Relaxed crystal structures

Zn5SeS4 (R3m), relaxed in HSE06+D3:
{"group": "R3m", "cell": {"a": 3.826, "c": 46.886}, "sites": [["Zn", "3a", 0, 0, 0], ["Zn", "3a", 0, 0, 0.1964], ["Zn", "3a", 0, 0, 0.3987], ["Zn", "3a", 0, 0, 0.5952], ["Zn", "3a", 0, 0, 0.7976], ["Se", "3a", 0, 0, 0.6471], ["S", "3a", 0, 0, 0.0493], ["S", "3a", 0, 0, 0.246], ["S", "3a", 0, 0, 0.4482], ["S", "3a", 0, 0, 0.8471]]}

BeS (R3m), relaxed in HSE06+D3:
{"group": "R3m", "cell": {"a": 3.386, "c": 41.747}, "sites": [["Be", "3a", 0, 0, 0], ["Be", "3a", 0, 0, 0.1335], ["Be", "3a", 0, 0, 0.2669], ["Be", "3a", 0, 0, 0.4001], ["Be", "3a", 0, 0, 0.5336], ["S", "3a", 0, 0, 0.05], ["S", "3a", 0, 0, 0.1835], ["S", "3a", 0, 0, 0.3166], ["S", "3a", 0, 0, 0.4501], ["S", "3a", 0, 0, 0.5836]]}

Be5SeS4 (R3m), relaxed in HSE06+D3:
{"group": "R3m", "cell": {"a": 3.431, "c": 42.113}, "sites": [["Be", "3a", 0, 0, 0], ["Be", "3a", 0, 0, 0.2021], ["Be", "3a", 0, 0, 0.4701], ["Be", "3a", 0, 0, 0.6011], ["Be", "3a", 0, 0, 0.7322], ["S", "3a", 0, 0, 0.0496], ["S", "3a", 0, 0, 0.2516], ["S", "3a", 0, 0, 0.5192], ["S", "3a", 0, 0, 0.6504], ["Se", "3a", 0, 0, 0.7843]]}

MgS (R3m), relaxed in HSE06+D3:
{"group": "R3m", "cell": {"a": 3.977, "c": 47.81}, "sites": [["Mg", "3a", 0, 0, 0], ["Mg", "3a", 0, 0, 0.1331], ["Mg", "3a", 0, 0, 0.2663], ["Mg", "3a", 0, 0, 0.3999], ["Mg", "3a", 0, 0, 0.5331], ["S", "3a", 0, 0, 0.0507], ["S", "3a", 0, 0, 0.1838], ["S", "3a", 0, 0, 0.3171], ["S", "3a", 0, 0, 0.4506], ["S", "3a", 0, 0, 0.5838]]}

MgS (R3m), relaxed in r2SCAN:
{"group": "R3m", "cell": {"a": 4.022, "c": 48.572}, "sites": [["Mg", "3a", 0, 0, 0], ["Mg", "3a", 0, 0, 0.1332], ["Mg", "3a", 0, 0, 0.2663], ["Mg", "3a", 0, 0, 0.3999], ["Mg", "3a", 0, 0, 0.5331], ["S", "3a", 0, 0, 0.0505], ["S", "3a", 0, 0, 0.1837], ["S", "3a", 0, 0, 0.317], ["S", "3a", 0, 0, 0.4505], ["S", "3a", 0, 0, 0.5836]]}

MgS (R3m), relaxed in HSE06+D3:
{"group": "R3m", "cell": {"a": 3.593, "c": 45.277}, "sites": [["Mg", "3a", 0, 0, 0], ["Mg", "3a", 0, 0, 0.4013], ["Mg", "3a", 0, 0, 0.8], ["Mg", "3a", 0, 0, 0.1987], ["Mg", "3a", 0, 0, 0.2655], ["S", "3a", 0, 0, 0.7018], ["S", "3a", 0, 0, 0.1007], ["S", "3a", 0, 0, 0.4994], ["S", "3a", 0, 0, 0.8988], ["S", "3a", 0, 0, 0.6315]]}

MgS (P63/mmc), relaxed in HSE06+D3:
{"group": "P6_3/mmc", "cell": {"a": 3.583, "c": 6.041}, "sites": [["Mg", "2a", 0, 0, 0], ["S", "2c", "1/3", "2/3", 0.25]]}

Mg5SeS4 (R3m), relaxed in HSE06+D3:
{"group": "R3m", "cell": {"a": 3.629, "c": 45.487}, "sites": [["Mg", "3a", 0, 0, 0.6994], ["Mg", "3a", 0, 0, 0.7655], ["Mg", "3a", 0, 0, 0.8359], ["Mg", "3a", 0, 0, 0.9022], ["Mg", "3a", 0, 0, 0.6332], ["S", "3a", 0, 0, -0.0003], ["S", "3a", 0, 0, 0.3991], ["Se", "3a", 0, 0, 0.1341], ["S", "3a", 0, 0, 0.5356], ["S", "3a", 0, 0, 0.2677]]}

CaMg4S5 (R3m), relaxed in HSE06+D3:
{"group": "R3m", "cell": {"a": 3.667, "c": 45.715}, "sites": [["Ca", "3a", 0, 0, 0.3722], ["Mg", "3a", 0, 0, 0.1079], ["Mg", "3a", 0, 0, 0.8385], ["Mg", "3a", 0, 0, 0.9042], ["Mg", "3a", 0, 0, 0.3013], ["S", "3a", 0, 0, 0.0003], ["S", "3a", 0, 0, 0.7432], ["S", "3a", 0, 0, 0.4733], ["S", "3a", 0, 0, 0.2047], ["S", "3a", 0, 0, 0.6028]]}

CaS (Fm-3m), relaxed in HSE06+D3:
{"group": "Fm-3m", "cell": {"a": 5.605}, "sites": [["Ca", "4a", 0, 0, 0], ["S", "4b", 0.5, 0.5, 0.5]]}

BeSe (R3m), relaxed in HSE06+D3:
{"group": "R3m", "cell": {"a": 3.588, "c": 44.059}, "sites": [["Be", "3a", 0, 0, 0], ["Be", "3a", 0, 0, 0.1999], ["Be", "3a", 0, 0, 0.4666], ["Be", "3a", 0, 0, 0.6001], ["Be", "3a", 0, 0, 0.7335], ["Se", "3a", 0, 0, 0.0501], ["Se", "3a", 0, 0, 0.25], ["Se", "3a", 0, 0, 0.5165], ["Se", "3a", 0, 0, 0.6499], ["Se", "3a", 0, 0, 0.7834]]}

Mg5SeS4 (R3m), relaxed in r2SCAN:
{"group": "R3m", "cell": {"a": 3.693, "c": 46.319}, "sites": [["Mg", "3a", 0, 0, 0.6994], ["Mg", "3a", 0, 0, 0.7656], ["Mg", "3a", 0, 0, 0.8358], ["Mg", "3a", 0, 0, 0.9021], ["Mg", "3a", 0, 0, 0.6332], ["S", "3a", 0, 0, -0.0003], ["S", "3a", 0, 0, 0.3991], ["Se", "3a", 0, 0, 0.134], ["S", "3a", 0, 0, 0.5355], ["S", "3a", 0, 0, 0.2676]]}

Mg5SeS4 (I4/mmm), relaxed in HSE06+D3:
{"group": "I4/mmm", "cell": {"a": 3.658, "c": 25.818}, "sites": [["Mg", "2a", 0, 0, 0], ["Mg", "4e", 0, 0, 0.2002], ["Mg", "4e", 0, 0, 0.3966], ["Se", "2b", 0, 0, 0.5], ["S", "4e", 0, 0, 0.1016], ["S", "4e", 0, 0, 0.2989]]}

Mg5SeS4 (R-3m), relaxed in HSE06+D3:
{"group": "R-3m", "cell": {"a": 3.653, "c": 44.757}, "sites": [["Se", "3a", 0, 0, 0], ["Mg", "6c", 0, 0, 0.7022], ["S", "6c", 0, 0, 0.4016], ["Mg", "6c", 0, 0, 0.1011], ["S", "6c", 0, 0, 0.8005], ["Mg", "3b", 0, 0, 0.5]]}

Mg5SeS4 (C2/m), relaxed in HSE06+D3:
{"group": "C2/m", "cell": {"a": 12.112, "b": 3.653, "c": 8.95, "beta": 119.5}, "sites": [["Se", "2a", 0, 0, 0], ["S", "4i", 0.8, 0, 0.2022], ["S", "4i", 0.6, 0, 0.402], ["Mg", "2c", 0, 0, 0.5], ["Mg", "4i", 0.2029, 0, 0.3065], ["Mg", "4i", 0.3959, 0, 0.105]]}
